Relaxed structures: Cs3Na3As2

One point defect at a time was put into Cs3Na3As2: Na vacancy; Cs vacancy (13-fold site); Li interstitial. The perfect cell has 32 atoms. Its lattice was held, and the atoms relaxed.

Cs3Na3As2 (R-3m), relaxed in r2SCAN+D3(BJ):
{"group": "R-3m", "cell": {"a": 6.646, "c": 24.81}, "sites": [["As", "6c", 0, 0, 0.2504], ["Cs", "3a", 0, 0, 0], ["Cs", "6c", 0, 0, 0.3938], ["Na", "9d", 0, 0.5, 0.5]]}

A neutral Na vacancy in Cs3Na3As2 (R-3m), 32-atom cell, spin-polarized, relaxed in r2SCAN:
{"group": "C2/m", "cell": {"a": 18.37, "b": 13.461, "c": 11.387, "beta": 111.93}, "sites": [["As", "4i", 0.0006, 0.5, 0.2932], ["As", "4i", 0.0048, 0, 0.7566], ["As", "8j", 0.2406, 0.2606, 0.2442], ["Cs", "4h", 0, 0.2725, 0.5], ["Cs", "4i", 0.1368, 0, 0.5893], ["Cs", "4i", 0.1668, 0.5, 0.621], ["Cs", "4i", 0.229, 0, 0.9606], ["Cs", "8j", 0.1096, 0.2646, 0.8883], ["Na", "2a", 0, 0, 0], ["Na", "4f", 0.25, 0.25, 0.5], ["Na", "8j", 0.1144, 0.3822, 0.241], ["Na", "8j", 0.1169, 0.131, 0.2415]]}

A neutral Na vacancy in Cs3Na3As2 (R-3m), 32-atom cell, spin-polarized, relaxed in PBEsol:
{"group": "C2/m", "cell": {"a": 18.15, "b": 13.247, "c": 11.235, "beta": 112.17}, "sites": [["As", "4i", 0.0004, 0.5, 0.2909], ["As", "4i", 0.007, 0, 0.7551], ["As", "8j", 0.2442, 0.2592, 0.2425], ["Cs", "4h", 0, 0.275, 0.5], ["Cs", "4i", 0.1373, 0, 0.5893], ["Cs", "4i", 0.164, 0.5, 0.6189], ["Cs", "4i", 0.2286, 0, 0.9627], ["Cs", "8j", 0.1083, 0.2652, 0.8889], ["Na", "2a", 0, 0, 0], ["Na", "4f", 0.25, 0.25, 0.5], ["Na", "8j", 0.1146, 0.382, 0.2351], ["Na", "8j", 0.1178, 0.1307, 0.2427]]}

A neutral Na vacancy in Cs3Na3As2 (R-3m), 32-atom cell, spin-polarized, relaxed in r2SCAN+D3(BJ):
{"group": "C2/m", "cell": {"a": 18.233, "b": 13.292, "c": 11.282, "beta": 112.25}, "sites": [["As", "4i", 0.0014, 0.5, 0.7124], ["As", "4i", 0.0055, 0, 0.7556], ["As", "8j", 0.2415, 0.26, 0.2435], ["Cs", "4h", 0, 0.2675, 0.5], ["Cs", "4i", 0.1394, 0, 0.5928], ["Cs", "4i", 0.1649, 0.5, 0.6159], ["Cs", "4i", 0.2337, 0, 0.9704], ["Cs", "8j", 0.1086, 0.2623, 0.8882], ["Na", "2a", 0, 0, 0], ["Na", "4f", 0.25, 0.25, 0.5], ["Na", "8j", 0.1129, 0.382, 0.2348], ["Na", "8j", 0.1175, 0.1304, 0.2427]]}

A neutral Cs vacancy (13-fold site) in Cs3Na3As2 (R-3m), 32-atom cell, spin-polarized, relaxed in r2SCAN:
{"group": "R3m", "cell": {"a": 13.461, "c": 24.968}, "sites": [["As", "3a", 0, 0, 0.2474], ["As", "3a", 0, 0, 0.754], ["As", "9b", 0.0147, 0.5073, 0.2497], ["As", "9b", 0.1699, 0.3397, 0.0768], ["Cs", "3a", 0, 0, 0.1066], ["Cs", "3a", 0, 0, 0.5122], ["Cs", "9b", 0.0134, 0.5067, 0.1038], ["Cs", "9b", 0.0135, 0.5067, 0.8852], ["Cs", "9b", 0.0949, 0.5475, 0.5176], ["Na", "9b", 0.0822, 0.1644, 0.6704], ["Na", "9b", 0.1663, 0.0832, 0.3278], ["Na", "18c", 0.0855, 0.4142, 0.6653]]}

A neutral Cs vacancy (13-fold site) in Cs3Na3As2 (R-3m), 32-atom cell, spin-polarized, relaxed in PBEsol:
{"group": "R3m", "cell": {"a": 13.247, "c": 24.689}, "sites": [["As", "3a", 0, 0, 0.2455], ["As", "3a", 0, 0, 0.7558], ["As", "9b", 0.0147, 0.5074, 0.2476], ["As", "9b", 0.17, 0.3399, 0.079], ["Cs", "3a", 0, 0, 0.1067], ["Cs", "3a", 0, 0, 0.512], ["Cs", "9b", 0.0133, 0.5066, 0.8861], ["Cs", "9b", 0.0141, 0.507, 0.1035], ["Cs", "9b", 0.0948, 0.5474, 0.5174], ["Na", "9b", 0.0824, 0.1647, 0.6703], ["Na", "9b", 0.1666, 0.0833, 0.3278], ["Na", "18c", 0.0852, 0.4144, 0.6651]]}

A neutral Cs vacancy (13-fold site) in Cs3Na3As2 (R-3m), 32-atom cell, spin-polarized, relaxed in r2SCAN+D3(BJ):
{"group": "R3m", "cell": {"a": 13.292, "c": 24.81}, "sites": [["As", "3a", 0, 0, 0.2544], ["As", "3a", 0, 0, 0.7476], ["As", "9b", 0.0144, 0.5072, 0.7491], ["As", "9b", 0.1692, 0.3384, 0.578], ["Cs", "3a", 0, 0, 0.0099], ["Cs", "3a", 0, 0, 0.6069], ["Cs", "9b", 0.0112, 0.5056, 0.6034], ["Cs", "9b", 0.0123, 0.5062, 0.3864], ["Cs", "9b", 0.0885, 0.5442, 0.0165], ["Na", "9b", 0.0822, 0.1644, 0.1701], ["Na", "9b", 0.1667, 0.0834, 0.8286], ["Na", "18c", 0.0865, 0.4155, 0.1652]]}

A neutral Li interstitial in Cs3Na3As2 (R-3m), 32-atom cell, relaxed in r2SCAN:
33
Lattice="0 -7.7717 -8.3227 -6.7305 3.8858 -8.3227 6.7305 3.8858 -8.3227" pbc="T T T"
Li -1.373 -0.793 -22.145
Na 1.565 0.904 -20.99
Na 0.405 -1.96 -19.925
Na -1.495 1.331 -19.925
Cs -3.211 -1.854 -18.304
As 0.552 0.319 -18.331
Cs 3.496 -2.133 -17.757
Cs -0.099 4.094 -17.757
Cs -6.268 -3.619 -16.741
Cs -0.178 -0.103 -15.006
As -3.364 -1.942 -14.641
As 4.013 -2.608 -14.165
As -0.252 4.779 -14.165
Na 3.254 -0.205 -12.776
Na 1.45 2.92 -12.776
Na 4.861 2.806 -12.642
Na 1.807 -3.237 -12.509
Na -1.764 -3.022 -12.484
Na -3.5 -0.017 -12.484
Na -1.9 3.183 -12.509
As 3.056 1.764 -10.747
As 0.005 -3.969 -10.407
As -3.435 1.989 -10.407
Cs -0.09 -0.052 -10.093
Cs -3.211 -1.854 -8.714
Cs 2.78 -2.129 -8.287
Cs -0.454 3.472 -8.287
Cs 3.018 1.742 -7.21
Cs -0.156 -3.978 -6.713
Cs -3.523 1.854 -6.713
As -0.118 -0.068 -6.338
Na 1.522 -1.024 -4.172
Na -0.126 1.83 -4.172

A neutral Li interstitial in Cs3Na3As2 (R-3m), 32-atom cell, relaxed in PBEsol:
33
Lattice="0 -7.6484 -8.2297 -6.6237 3.8242 -8.2297 6.6237 3.8242 -8.2297" pbc="T T T"
Li -1.327 -0.766 -21.882
Na 1.517 0.876 -20.791
Na 0.402 -1.973 -19.687
Na -1.508 1.335 -19.687
Cs -3.173 -1.832 -18.107
As 0.56 0.323 -18.114
Cs 3.445 -2.086 -17.567
Cs -0.084 4.026 -17.567
Cs -6.172 -3.564 -16.554
Cs -0.193 -0.111 -14.861
As -3.309 -1.911 -14.537
As 3.955 -2.544 -14.06
As -0.226 4.697 -14.06
Na 3.186 -0.178 -12.646
Na 1.439 2.849 -12.646
Na 4.793 2.767 -12.473
Na 1.765 -3.175 -12.383
Na -1.867 3.116 -12.383
Na -1.748 -2.973 -12.337
Na -3.448 -0.027 -12.337
As 2.999 1.732 -10.564
As 0.012 -3.896 -10.233
As -3.368 1.958 -10.233
Cs -0.091 -0.052 -9.999
Cs -3.147 -1.817 -8.594
Cs 2.714 -2.083 -8.199
Cs -0.447 3.392 -8.199
Cs 2.98 1.721 -7.106
Cs -0.139 -3.915 -6.619
Cs -3.46 1.837 -6.619
As -0.124 -0.072 -6.314
Na 1.5 -1.012 -4.122
Na -0.126 1.805 -4.122

A neutral Li interstitial in Cs3Na3As2 (R-3m), 32-atom cell, relaxed in r2SCAN+D3(BJ):
33
Lattice="0 -7.6741 -8.2699 -6.646 3.8371 -8.2699 6.646 3.8371 -8.2699" pbc="T T T"
Li -1.354 -0.782 -21.984
Na 1.509 0.871 -20.879
Na 0.415 -1.988 -19.8
Na -1.514 1.353 -19.8
Cs -3.164 -1.827 -18.208
As 0.505 0.291 -18.22
Cs 3.454 -2.11 -17.661
Cs -0.1 4.046 -17.661
Cs -6.207 -3.584 -16.651
Cs -0.155 -0.089 -14.89
As -3.32 -1.917 -14.558
As 3.943 -2.565 -14.098
As -0.25 4.697 -14.098
Na 3.2 -0.178 -12.715
Na 1.446 2.861 -12.715
Na 4.806 2.775 -12.57
Na 1.764 -3.186 -12.431
Na -1.762 -2.985 -12.386
Na -3.466 -0.034 -12.386
Na -1.877 3.121 -12.431
As 3.038 1.754 -10.66
As 0.001 -3.922 -10.323
As -3.396 1.962 -10.323
Cs -0.085 -0.049 -10.015
Cs -3.182 -1.837 -8.627
Cs 2.813 -2.102 -8.221
Cs -0.414 3.487 -8.221
Cs 2.982 1.722 -7.157
Cs -0.136 -3.916 -6.672
Cs -3.46 1.84 -6.672
As -0.111 -0.064 -6.311
Na 1.503 -1.014 -4.145
Na -0.127 1.809 -4.145
